Relaxed structures: Cmcm ZrSi2(021) on P21/c Ba2Bi2O5(10-1)

4 cells of ZrSi2(021) on 2 of Ba2Bi2O5(10-1), with [100] along [010]; the film is strained by +4.3% and +2.4% in the plane and −1.2% along its normal. The learned potential PET-MAD placed the film on the substrate, for up to three pairs of terminations. DFT then relaxed up to 6 Å on each side of the interface, with the rest of the substrate held and the rest of the film rigid, and the same atoms of each slab alone.

The interface (32 Ba, 32 Bi, 80 O, 64 Si and 32 Zr atoms), relaxed in r2SCAN+rVV10:
240
Lattice="7.5427 0 0 0 17.2406 0 0 0 46.08" pbc="T T F"
Ba 0.66 6.762 6.729
Ba 0.66 15.382 6.729
O 1.459 0.677 6.846
O 1.459 9.297 6.846
Bi 2.479 2.457 6.958
Bi 2.479 11.078 6.958
O 2.978 6.426 7.247
O 2.978 15.046 7.247
O 0.318 3.999 7.348
O 0.318 12.619 7.348
O 4.264 1.748 7.822
O 4.264 10.368 7.822
Bi 4.588 5.367 7.883
Bi 4.588 13.987 7.883
Ba 6.76 1.452 8.081
O 5.864 7.023 8.064
Ba 6.76 10.073 8.081
O 5.864 15.643 8.064
Ba 3.182 8.35 9.044
Ba 3.182 16.971 9.044
O 1.994 2.577 9.092
O 1.994 11.197 9.092
Bi 0.833 4.322 9.392
Bi 0.833 12.942 9.392
O 0.628 8.157 9.553
O 0.628 16.777 9.553
O 3.927 5.553 9.882
O 3.927 14.173 9.882
O 6.839 3.179 10.194
O 6.839 11.8 10.194
Bi 6.623 7.065 10.368
Bi 6.623 15.686 10.368
O 5.502 0.195 10.648
Ba 4.309 2.9 10.622
O 5.502 8.816 10.648
Ba 4.309 11.521 10.622
Ba 0.582 1.342 11.727
O 1.77 4.078 11.687
Ba 0.582 9.962 11.727
O 1.77 12.698 11.687
Bi 2.849 5.858 11.959
Bi 2.849 14.479 11.959
O 3.107 1.109 12.111
O 3.107 9.729 12.111
O 0 7.272 12.446
O 0 15.893 12.446
O 4.436 4.816 12.781
O 4.436 13.436 12.781
Bi 4.694 0.066 12.932
Bi 4.694 8.686 12.932
O 5.773 1.847 13.204
Ba 6.961 4.582 13.164
O 5.773 10.467 13.204
Ba 6.961 13.203 13.164
O 2.001 5.739 14.227
O 2.001 14.36 14.227
Ba 3.19 3.003 14.267
Ba 3.19 11.624 14.267
Bi 0.923 7.52 14.499
Bi 0.923 16.14 14.499
O 0.665 2.77 14.651
O 0.665 11.391 14.651
O 3.771 0.313 14.986
O 3.771 8.934 14.986
O 6.878 6.477 15.32
O 6.878 15.097 15.32
Bi 6.62 1.727 15.472
Bi 6.62 10.348 15.472
O 5.541 3.508 15.744
Ba 4.353 6.244 15.704
O 5.541 12.128 15.744
Ba 4.353 14.864 15.704
Ba 0.582 4.665 16.807
O 1.77 7.401 16.767
Ba 0.582 13.285 16.807
O 1.77 16.021 16.767
Bi 2.849 0.561 17.039
Bi 2.849 9.181 17.039
O 3.107 4.432 17.191
O 3.107 13.052 17.191
O 0 1.975 17.525
O 0 10.595 17.525
O 4.436 8.138 17.86
O 4.436 16.759 17.86
Bi 4.694 3.389 18.012
Bi 4.694 12.009 18.012
Ba 6.961 7.905 18.244
Ba 6.961 16.525 18.244
O 5.773 5.169 18.284
O 5.773 13.79 18.284
O 2.001 0.442 19.306
Ba 3.19 6.326 19.347
O 2.001 9.062 19.306
Ba 3.19 14.947 19.347
Bi 0.923 2.222 19.579
Bi 0.923 10.842 19.579
O 0.665 6.093 19.73
O 0.665 14.713 19.73
O 3.771 3.636 20.065
O 3.771 12.256 20.065
O 6.878 1.179 20.4
O 6.878 9.8 20.4
Bi 6.62 5.05 20.552
Bi 6.62 13.67 20.552
Ba 4.299 1.101 20.793
O 5.468 6.822 20.787
Ba 4.345 9.58 20.821
O 5.623 15.473 20.776
O 1.73 2.061 21.867
Ba 0.621 7.864 21.898
O 1.928 10.784 21.881
Ba 0.55 16.696 21.884
O 3.096 7.639 22.121
Bi 3.007 12.561 22.143
O 3.018 16.161 22.074
Bi 2.579 3.947 22.194
O 7.056 5.472 22.646
Bi 4.805 6.712 22.885
Bi 4.782 15.558 22.937
O 4.613 11.552 22.992
O 7.447 13.906 22.973
O 5.367 0.261 23.127
O 4.255 3.106 23.092
O 5.607 8.614 23.174
Ba 7.253 11.141 23.233
Ba 6.866 2.612 23.414
O 1.679 3.754 24.248
O 0.731 9.051 24.29
O 0.522 0.416 24.423
O 2.229 12.538 24.416
Ba 2.962 1.068 24.477
Ba 3.083 9.671 24.521
Bi 1.229 14.353 24.64
O 3.726 15.612 24.997
Ba 5.139 12.928 25.312
Ba 4.013 4.318 25.449
Bi 6.575 8.423 25.366
Bi 0.605 5.542 25.468
O 3.866 7.26 25.539
O 5.779 2.236 26.031
Bi 6.743 17.239 26.041
O 7.153 11.232 26.089
O 7.321 14.049 26.269
O 6.27 4.968 26.361
Si 4.188 15.828 26.585
Si 3.856 7.193 27.19
Si 0.425 7.498 27.513
Si 1.991 16.063 27.485
Si 5.868 2.328 27.708
Si 7.517 11.11 27.665
Si 2.076 2.631 27.781
Si 3.83 11.221 27.838
Zr 0.111 14.089 28.241
Zr 5.923 5.477 28.319
Zr 2.106 5.461 28.515
Zr 3.79 14.018 28.569
Zr 3.848 0.508 28.714
Zr 5.771 9.075 28.695
Zr 0.245 0.54 28.799
Zr 2.09 9.138 28.76
Si 4.02 3.367 29.115
Si 1.888 11.97 29.113
Si 0.178 3.368 29.179
Si 5.762 11.981 29.196
Si 5.795 15.763 29.39
Si 3.96 7.084 29.646
Si 0.183 6.997 29.748
Si 2.023 15.693 29.747
Si 5.811 0.564 30.633
Si 0.148 9.238 30.631
Si 2.088 0.694 30.692
Si 3.942 9.249 30.656
Si 5.824 4.242 30.959
Si 2.058 4.263 31.016
Si 0.123 12.867 30.963
Si 3.958 12.864 31.058
Zr 2.077 7.079 31.686
Zr 5.81 7.069 31.678
Zr 0.118 15.687 31.661
Zr 3.967 15.677 31.653
Zr 0.151 2.248 31.888
Zr 3.97 2.253 31.9
Zr 2.026 10.874 31.88
Zr 5.822 10.855 31.899
Si 0.165 5.055 32.589
Si 3.936 5.055 32.589
Si 2.05 13.675 32.589
Si 5.822 13.675 32.589
Si 2.051 0.038 32.939
Si 5.823 0.038 32.939
Si 0.166 8.659 32.939
Si 3.937 8.659 32.939
Si 2.051 2.294 33.879
Si 5.823 2.294 33.879
Si 0.166 10.914 33.879
Si 3.937 10.914 33.879
Si 2.05 5.897 34.231
Si 5.822 5.897 34.231
Si 0.165 14.517 34.231
Si 3.936 14.517 34.231
Zr 0.165 0.075 34.895
Zr 3.936 0.075 34.895
Zr 2.05 8.695 34.895
Zr 5.822 8.695 34.895
Zr 0.165 3.89 35.139
Zr 3.936 3.89 35.139
Zr 2.05 12.511 35.139
Zr 5.822 12.511 35.139
Si 0.164 6.689 35.786
Si 3.936 6.689 35.786
Si 2.05 15.309 35.786
Si 5.821 15.309 35.786
Si 2.051 1.658 36.213
Si 5.822 1.658 36.213
Si 0.165 10.278 36.213
Si 3.937 10.278 36.213
Si 2.052 3.891 37.136
Si 5.823 3.891 37.136
Si 0.166 12.512 37.136
Si 3.938 12.512 37.136
Si 2.054 7.588 37.548
Si 5.826 7.588 37.548
Si 0.169 16.208 37.548
Si 3.94 16.208 37.548
Zr 0.165 1.823 38.208
Zr 3.936 1.823 38.208
Zr 2.05 10.443 38.208
Zr 5.822 10.443 38.208
Zr 0.167 5.554 38.355
Zr 3.939 5.554 38.355
Zr 2.053 14.174 38.355
Zr 5.824 14.174 38.355
Si 0.168 8.291 38.962
Si 3.94 8.291 38.962
Si 2.054 16.911 38.962
Si 5.825 16.911 38.962
Si 2.054 3.713 39.435
Si 5.826 3.713 39.435
Si 0.169 12.334 39.435
Si 3.94 12.334 39.435

The strained slab of Cmcm ZrSi2(021) alone (64 Si and 32 Zr atoms), relaxed in r2SCAN+rVV10:
96
Lattice="7.5427 0 0 0 17.2406 0 0 0 25.6" pbc="T T F"
Si 0.198 7.184 6.78
Si 3.97 7.184 6.78
Si 2.084 15.804 6.78
Si 5.855 15.804 6.78
Si 2.084 2.598 7.183
Si 5.855 2.598 7.183
Si 0.198 11.219 7.183
Si 3.97 11.219 7.183
Zr 2.084 5.373 7.862
Zr 5.855 5.373 7.862
Zr 0.199 13.993 7.862
Zr 3.97 13.993 7.862
Zr 0.198 0.422 8.027
Zr 3.97 0.422 8.027
Zr 2.084 9.042 8.027
Zr 5.855 9.042 8.027
Si 0.198 3.304 8.629
Si 3.97 3.304 8.629
Si 2.084 11.924 8.629
Si 5.856 11.924 8.629
Si 0.198 7.046 9.078
Si 3.97 7.046 9.078
Si 2.084 15.667 9.078
Si 5.856 15.667 9.078
Si 2.084 0.634 9.992
Si 5.856 0.634 9.992
Si 0.199 9.255 9.992
Si 3.97 9.255 9.992
Si 2.084 4.191 10.398
Si 5.855 4.191 10.398
Si 0.198 12.811 10.398
Si 3.97 12.811 10.398
Zr 2.084 7.011 11.057
Zr 5.855 7.011 11.057
Zr 0.198 15.631 11.057
Zr 3.97 15.631 11.057
Zr 0.199 2.189 11.32
Zr 3.97 2.189 11.32
Zr 2.084 10.81 11.32
Zr 5.856 10.81 11.32
Si 0.198 5.005 11.98
Si 3.969 5.005 11.98
Si 2.083 13.625 11.98
Si 5.855 13.625 11.98
Si 0.199 8.608 12.331
Si 3.97 8.608 12.331
Si 2.084 17.229 12.331
Si 5.856 17.229 12.331
Si 2.084 2.244 13.271
Si 5.856 2.244 13.271
Si 0.199 10.864 13.271
Si 3.97 10.864 13.271
Si 2.084 5.846 13.623
Si 5.855 5.846 13.623
Si 0.198 14.467 13.623
Si 3.969 14.467 13.623
Zr 0.198 0.025 14.287
Zr 3.969 0.025 14.287
Zr 2.083 8.645 14.287
Zr 5.855 8.645 14.287
Zr 0.198 3.84 14.531
Zr 3.969 3.84 14.531
Zr 2.084 12.46 14.531
Zr 5.855 12.46 14.531
Si 0.197 6.638 15.178
Si 3.969 6.638 15.178
Si 2.083 15.258 15.178
Si 5.854 15.258 15.178
Si 2.084 1.608 15.605
Si 5.856 1.608 15.605
Si 0.199 10.228 15.605
Si 3.97 10.228 15.605
Si 2.085 3.841 16.527
Si 5.856 3.841 16.527
Si 0.199 12.461 16.527
Si 3.971 12.461 16.527
Si 2.087 7.537 16.94
Si 5.859 7.537 16.94
Si 0.202 16.157 16.94
Si 3.973 16.157 16.94
Zr 0.198 1.772 17.6
Zr 3.969 1.772 17.6
Zr 2.083 10.393 17.6
Zr 5.855 10.393 17.6
Zr 0.2 5.504 17.747
Zr 3.972 5.504 17.747
Zr 2.086 14.124 17.747
Zr 5.857 14.124 17.747
Si 0.202 8.24 18.353
Si 3.973 8.24 18.353
Si 2.087 16.861 18.353
Si 5.859 16.861 18.353
Si 2.087 3.663 18.827
Si 5.859 3.663 18.827
Si 0.202 12.283 18.827
Si 3.973 12.283 18.827
